Relaxed structures from a DFT study of cyclo[C(CH(CH2)2)CCHC(CH3)(O)CCH] adsorbed on Ru(10-15)

They can include metastable forms and reference structures, such as a clean host or a free molecule. Learned potentials proposed many of the starting structures, and made any amorphous part.

A slab (C10H10ORu100), relaxed in rev-vdW-DF2 with the first 50 atoms held:
121
Lattice="14.2115 0 0 -6.4626 11.9131 0 0 0 25" pbc="T T F"
Ru 7.378 0.919 6
Ru 6.086 3.301 6
Ru 4.793 5.684 6
Ru 3.501 8.067 6
Ru 2.208 10.449 6
Ru 0.273 0.148 6.134
Ru -1.02 2.53 6.134
Ru -2.312 4.913 6.134
Ru -3.605 7.296 6.134
Ru -4.897 9.678 6.134
Ru 4.793 1.058 6.803
Ru 3.501 3.441 6.803
Ru 2.208 5.824 6.803
Ru 0.916 8.206 6.803
Ru -0.377 10.589 6.803
Ru 11.899 0.287 6.937
Ru 10.607 2.67 6.937
Ru 9.314 5.053 6.937
Ru 8.022 7.435 6.937
Ru 6.729 9.818 6.937
Ru 2.208 1.198 7.607
Ru 0.916 3.581 7.607
Ru -0.377 5.963 7.607
Ru -1.669 8.346 7.607
Ru -2.962 10.729 7.607
Ru 9.314 0.427 7.741
Ru 8.022 2.81 7.741
Ru 6.729 5.192 7.741
Ru 5.437 7.575 7.741
Ru 4.144 9.957 7.741
Ru -0.377 1.338 8.411
Ru -1.669 3.72 8.411
Ru -2.962 6.103 8.411
Ru -4.254 8.485 8.411
Ru -5.547 10.868 8.411
Ru 6.729 0.567 8.544
Ru 5.437 2.949 8.544
Ru 4.144 5.332 8.544
Ru 2.852 7.714 8.544
Ru 1.559 10.097 8.544
Ru 11.25 1.477 9.214
Ru 9.957 3.86 9.214
Ru 8.665 6.242 9.214
Ru 7.372 8.625 9.214
Ru 6.08 11.008 9.214
Ru 4.144 0.706 9.348
Ru 2.852 3.089 9.348
Ru 1.559 5.471 9.348
Ru 0.267 7.854 9.348
Ru -1.026 10.237 9.348
Ru 8.688 1.635 10.013
Ru 7.393 4.01 10.021
Ru 6.089 6.381 10.007
Ru 4.797 8.763 10.014
Ru 3.507 11.155 9.991
Ru 1.567 0.85 10.114
Ru 0.27 3.236 10.121
Ru -1.024 5.606 10.121
Ru -2.313 7.991 10.118
Ru -3.596 10.38 10.116
Ru 6.053 1.761 10.782
Ru 4.78 4.152 10.802
Ru 3.504 6.523 10.791
Ru 2.19 8.891 10.807
Ru 0.865 11.256 10.807
Ru 13.179 0.973 10.943
Ru 11.903 3.357 10.942
Ru 10.595 5.747 10.941
Ru 9.295 8.126 10.934
Ru 8.003 10.508 10.935
Ru 0.867 6.655 11.642
Ru -0.44 9.033 11.638
Ru -1.699 11.404 11.646
Ru 3.467 1.885 11.654
Ru 2.181 4.265 11.653
Ru 7.991 5.901 11.741
Ru 6.707 8.26 11.743
Ru 5.449 10.636 11.695
Ru 10.57 1.096 11.789
Ru 9.258 3.498 11.815
Ru 0.896 2.027 12.341
Ru -1.714 6.788 12.35
Ru -3.001 9.155 12.334
Ru -4.302 11.544 12.333
Ru 7.947 1.273 12.436
Ru -0.421 4.411 12.362
Ru 6.63 3.644 12.463
Ru 5.397 6.005 12.47
Ru 4.1 8.388 12.497
Ru 2.819 10.783 12.471
Ru 12.571 2.153 13.091
Ru 11.315 4.577 13.085
Ru 9.986 6.988 13.085
Ru 8.698 9.346 13.088
Ru 7.465 11.732 13.094
Ru 5.41 1.454 13.224
Ru 4.175 3.814 13.239
Ru 2.871 6.149 13.214
Ru 1.644 8.508 13.271
Ru 0.288 11.046 13.354
C 10.823 1.315 13.908
O 9.747 3.538 13.911
C 4.165 11.814 14.251
C 8.199 0.273 14.386
H 5.055 11.18 14.389
C 8.407 1.681 14.506
H 4.378 8.937 14.521
C 9.828 2.262 14.599
C 2.88 11.275 14.585
C 3.282 8.733 14.727
H 7.629 2.332 14.93
C 1.087 9.654 15.048
C 2.566 9.978 15.326
H 3.282 7.891 15.441
H 0.35 10.401 15.444
H 0.754 8.686 15.48
C 10.238 2.551 16.044
H 11.236 3.016 16.067
H 2.802 10.093 16.408
H 9.512 3.233 16.512
H 10.275 1.615 16.621

A slab (C10H10ORu100), relaxed in rev-vdW-DF2 with the first 50 atoms held:
121
Lattice="14.2115 0 0 -6.4626 11.9131 0 0 0 25" pbc="T T F"
Ru 7.378 0.919 6
Ru 6.086 3.301 6
Ru 4.793 5.684 6
Ru 3.501 8.067 6
Ru 2.208 10.449 6
Ru 0.273 0.148 6.134
Ru -1.02 2.53 6.134
Ru -2.312 4.913 6.134
Ru -3.605 7.296 6.134
Ru -4.897 9.678 6.134
Ru 4.793 1.058 6.803
Ru 3.501 3.441 6.803
Ru 2.208 5.824 6.803
Ru 0.916 8.206 6.803
Ru -0.377 10.589 6.803
Ru 11.899 0.287 6.937
Ru 10.607 2.67 6.937
Ru 9.314 5.053 6.937
Ru 8.022 7.435 6.937
Ru 6.729 9.818 6.937
Ru 2.208 1.198 7.607
Ru 0.916 3.581 7.607
Ru -0.377 5.963 7.607
Ru -1.669 8.346 7.607
Ru -2.962 10.729 7.607
Ru 9.314 0.427 7.741
Ru 8.022 2.81 7.741
Ru 6.729 5.192 7.741
Ru 5.437 7.575 7.741
Ru 4.144 9.957 7.741
Ru -0.377 1.338 8.411
Ru -1.669 3.72 8.411
Ru -2.962 6.103 8.411
Ru -4.254 8.485 8.411
Ru -5.547 10.868 8.411
Ru 6.729 0.567 8.544
Ru 5.437 2.949 8.544
Ru 4.144 5.332 8.544
Ru 2.852 7.714 8.544
Ru 1.559 10.097 8.544
Ru 11.25 1.477 9.214
Ru 9.957 3.86 9.214
Ru 8.665 6.242 9.214
Ru 7.372 8.625 9.214
Ru 6.08 11.008 9.214
Ru 4.144 0.706 9.348
Ru 2.852 3.089 9.348
Ru 1.559 5.471 9.348
Ru 0.267 7.854 9.348
Ru -1.026 10.237 9.348
Ru 8.689 1.635 10.014
Ru 7.396 4.009 10.026
Ru 6.087 6.382 10.01
Ru 4.788 8.756 10.006
Ru 3.512 11.152 9.991
Ru 1.57 0.853 10.114
Ru 0.27 3.24 10.121
Ru -1.027 5.611 10.121
Ru -2.313 7.994 10.125
Ru -3.594 10.379 10.117
Ru 6.056 1.766 10.786
Ru 4.783 4.15 10.804
Ru 3.494 6.527 10.793
Ru 2.197 8.888 10.777
Ru 0.871 11.264 10.787
Ru 13.185 0.973 10.944
Ru 11.899 3.361 10.939
Ru 10.59 5.743 10.945
Ru 9.291 8.125 10.935
Ru 8 10.511 10.937
Ru 0.87 6.637 11.636
Ru -0.424 9.038 11.641
Ru 3.479 1.885 11.65
Ru 2.181 4.271 11.656
Ru 7.989 5.9 11.741
Ru 6.703 8.257 11.738
Ru 5.455 10.631 11.688
Ru -1.708 11.409 11.65
Ru 10.584 1.091 11.784
Ru 9.25 3.482 11.829
Ru 0.912 2.035 12.338
Ru -3.011 9.159 12.338
Ru -4.3 11.546 12.331
Ru 7.944 1.246 12.428
Ru -0.429 4.423 12.36
Ru -1.721 6.781 12.353
Ru 6.635 3.651 12.47
Ru 5.39 6.008 12.472
Ru 4.075 8.407 12.531
Ru 2.804 10.751 12.451
Ru 12.61 2.194 13.074
Ru 11.282 4.565 13.095
Ru 9.983 6.988 13.089
Ru 8.697 9.347 13.089
Ru 7.481 11.741 13.101
Ru 5.428 1.453 13.234
Ru 4.169 3.817 13.235
Ru 2.879 6.168 13.237
Ru 1.505 8.54 13.241
Ru 0.313 11.002 13.298
C 10.903 1.351 13.892
O 9.699 3.478 13.916
C 4.354 11.845 14.118
H 5.299 11.268 14.156
C 8.376 0.014 14.398
C 8.483 1.46 14.488
C 3.16 11.136 14.514
C 9.841 2.191 14.589
C 4.382 8.891 14.632
H 5.398 9.313 14.714
H 7.662 1.997 14.989
H 4.4 7.938 15.19
C 1.974 9.021 15.232
C 3.29 9.791 15.239
H 1.142 9.574 15.701
H 2.093 8.059 15.764
C 10.217 2.493 16.041
H 11.179 3.026 16.079
H 3.577 10.023 16.295
H 9.441 3.118 16.507
H 10.312 1.555 16.609
